Relaxed structures: I4/mmm Pr2O2Te(103) on R-3m RbLuSe2(10-14)

2 cells of Pr2O2Te(103) on 2 of RbLuSe2(10-14), with [010] along [1-210]; the film is strained by +3.3% and +0.8% in the plane and −1.4% along its normal. The learned potential PET-MAD placed the film on the substrate, for up to three pairs of terminations. DFT then relaxed up to 6 Å on each side of the interface, with the rest of the substrate held and the rest of the film rigid, and the same atoms of each slab alone.

The interface (12 Lu, 28 O, 28 Pr, 12 Rb, 24 Se and 14 Te atoms), relaxed in r2SCAN+rVV10:
118
Lattice="4.111 0 0 0 18.4147 0 0 0 50.4" pbc="T T F"
Rb 2.063 9.156 6.743
Rb 2.063 18.363 6.743
Se 0.003 2.718 6.762
Se 0.003 11.925 6.762
Se 0.002 6.46 7.234
Se 0.002 15.667 7.234
Lu 2.056 4.482 7.281
Lu 2.056 13.689 7.281
Rb 0.002 1.831 10.031
Se 2.057 4.546 9.972
Rb 0.002 11.038 10.031
Se 2.057 13.753 9.972
Lu 4.11 6.516 10.058
Lu 4.11 15.723 10.058
Se 2.055 8.411 10.273
Se 2.055 17.618 10.273
Se 0 6.386 12.902
Se 0 15.594 12.902
Rb 2.055 3.701 13.133
Lu 2.055 8.305 13.133
Rb 2.055 12.908 13.133
Lu 2.055 17.512 13.133
Se 0 1.016 13.364
Se 0 10.223 13.364
Se 2.055 8.222 15.953
Se 2.055 17.429 15.953
Lu 0 0.933 16.184
Rb 0 5.536 16.184
Lu 0 10.14 16.184
Rb 0 14.744 16.184
Se 2.055 2.851 16.414
Se 2.055 12.058 16.414
Se 0.063 0.874 19.013
Se 4.046 10.081 19.013
Lu 2.151 2.792 19.212
Lu 1.957 11.999 19.212
Rb 2.084 7.393 19.281
Rb 2.024 16.6 19.281
Se 0.115 4.694 19.421
Se 3.993 13.901 19.421
Se 2.295 2.724 22.079
Se 1.811 11.931 22.079
Rb 4.064 0.088 22.315
Lu 0.291 4.593 22.259
Rb 0.04 9.296 22.316
Lu 3.814 13.801 22.259
Se 2.336 6.514 22.602
Se 1.77 15.722 22.602
O 0.446 4.309 24.365
O 3.659 13.516 24.365
Pr 2.508 3.477 25.245
Pr 1.597 12.685 25.244
Pr 0.601 6.652 25.254
Pr 3.503 15.859 25.254
Te 1.402 0.277 25.451
Te 2.7 9.484 25.451
O 2.647 5.674 26.009
O 1.457 14.882 26.009
O 0.736 7.086 27.536
O 3.367 16.293 27.536
Te 0.606 3.303 28.106
Te 3.498 12.51 28.106
Pr 3.247 0.179 28.162
Pr 0.855 9.386 28.162
Pr 2.792 6.237 28.322
Pr 1.311 15.444 28.322
O 2.927 8.512 29.003
O 1.175 17.72 29.003
O 3.079 0.777 30.458
O 1.024 9.985 30.458
Pr 3.078 3.109 31.115
Pr 1.023 12.317 31.115
Te 1.024 6.1 31.181
Te 3.079 15.307 31.181
Pr 3.079 9.089 31.251
Pr 1.024 18.296 31.251
O 1.022 2.217 31.911
O 3.078 11.424 31.911
O 3.079 3.668 33.384
O 1.024 12.875 33.384
Pr 3.078 6 34.041
Pr 1.023 15.207 34.041
Te 1.024 8.99 34.107
Te 3.079 18.198 34.107
Pr 1.024 2.772 34.178
Pr 3.079 11.979 34.178
O 1.022 5.107 34.837
O 3.078 14.315 34.837
O 3.079 6.558 36.311
O 1.024 15.766 36.311
Te 3.079 2.674 37.034
Pr 3.078 8.89 36.968
Te 1.024 11.881 37.034
Pr 1.023 18.098 36.968
Pr 1.024 5.662 37.104
Pr 3.079 14.87 37.104
O 1.022 7.998 37.764
O 3.078 17.205 37.764
O 1.023 0.22 39.252
O 3.078 9.427 39.252
Pr 1.02 2.493 39.85
Pr 3.076 11.701 39.85
Te 3.078 5.527 40.019
Te 1.023 14.734 40.019
Pr 1.02 8.512 40.11
Pr 3.076 17.72 40.11
O 3.077 1.655 40.696
O 1.022 10.863 40.696
O 1.021 3.014 42.199
O 3.077 12.221 42.199
Pr 3.075 2.116 42.944
Pr 1.016 5.27 42.874
Te 3.071 8.45 42.927
Pr 1.019 11.323 42.944
Pr 3.071 14.477 42.874
Te 1.015 17.658 42.927
O 3.079 4.421 43.58
O 1.024 13.628 43.58

The strained slab of I4/mmm Pr2O2Te(103) alone (28 O, 28 Pr and 14 Te atoms), relaxed in r2SCAN+rVV10:
70
Lattice="4.111 0 0 0 18.4147 0 0 0 32" pbc="T T F"
O 1.021 4.322 6.54
O 3.079 13.53 6.54
Te 1.023 0.245 7.226
Pr 1.021 6.6 7.239
Te 3.076 9.452 7.227
Pr 3.079 15.808 7.239
Pr 3.076 3.481 7.284
Pr 1.024 12.688 7.284
O 3.076 5.712 7.965
O 1.023 14.92 7.965
O 1.021 7.064 9.478
O 3.079 16.272 9.478
Pr 3.079 0.19 10.027
Pr 1.022 9.397 10.027
Te 1.023 3.228 10.105
Te 3.08 12.436 10.105
Pr 3.077 6.244 10.289
Pr 1.023 15.451 10.289
O 3.078 8.517 10.883
O 1.023 17.724 10.883
O 3.078 0.767 12.347
O 1.023 9.974 12.347
Pr 3.078 3.099 13.004
Pr 1.022 12.306 13.004
Te 1.023 6.089 13.07
Pr 3.078 9.078 13.14
Te 3.079 15.297 13.07
Pr 1.023 18.285 13.14
O 1.022 2.206 13.799
O 3.077 11.414 13.799
O 3.078 3.657 15.273
O 1.023 12.865 15.273
Pr 3.078 5.989 15.93
Pr 1.022 15.197 15.93
Te 1.023 8.98 15.996
Te 3.079 18.187 15.996
Pr 1.023 2.761 16.066
Pr 3.078 11.969 16.066
O 1.022 5.097 16.726
O 3.077 14.304 16.726
O 3.078 6.548 18.199
O 1.023 15.755 18.199
Te 3.079 2.663 18.922
Pr 3.078 8.88 18.856
Te 1.023 11.87 18.922
Pr 1.022 18.087 18.856
Pr 1.023 5.652 18.993
Pr 3.078 14.859 18.993
O 1.022 7.987 19.652
O 3.077 17.195 19.652
O 1.022 0.209 21.141
O 3.078 9.416 21.141
Pr 1.02 2.483 21.739
Pr 3.075 11.69 21.739
Te 3.078 5.516 21.908
Te 1.022 14.724 21.908
Pr 1.02 8.502 21.998
Pr 3.075 17.709 21.998
O 3.077 1.645 22.584
O 1.021 10.852 22.584
O 1.02 3.003 24.087
O 3.076 12.21 24.087
Pr 3.074 2.106 24.832
Pr 1.015 5.259 24.763
Te 3.07 8.44 24.816
Pr 1.018 11.313 24.832
Pr 3.07 14.466 24.763
Te 1.014 17.647 24.816
O 3.079 4.41 25.469
O 1.023 13.618 25.469
